Relaxed surfaces of GaSb (F-43m)

Miller indices refer to the conventional cell with roughly a = 6.1 Å. A slab's termination, or an adsorbate's site, needn't be the most stable one. Unless it was free, the lattice is the bulk crystal's, which may come from another functional.

A (111) slab (4 Ga and 4 Sb atoms), relaxed in r2SCAN+rVV10 with the first 4 atoms held:
8
Lattice="4.3158 0 0 -2.1579 3.7376 0 0 0 25.7326" pbc="T T F"
Sb 0 0 10.664
Ga 0 2.492 11.545
Sb 0 2.492 14.188
Ga 2.158 1.246 15.069
Sb 2.158 1.246 6.922
Ga 0 0 7.979
Sb 2.158 1.246 17.792
Ga 0 0 18.595

A (111) slab (4 Ga and 4 Sb atoms), relaxed in r2SCAN+rVV10 with the first 4 atoms held:
8
Lattice="4.3158 0 0 -2.1579 3.7376 0 0 0 25.7326" pbc="T T F"
Sb 0 0 10.664
Ga 0 2.492 11.545
Sb 0 2.492 14.188
Ga 2.158 1.246 15.069
Sb 2.158 1.246 7.043
Ga 0 0 7.966
Sb 2.158 1.246 17.79
Ga 0 0 18.598
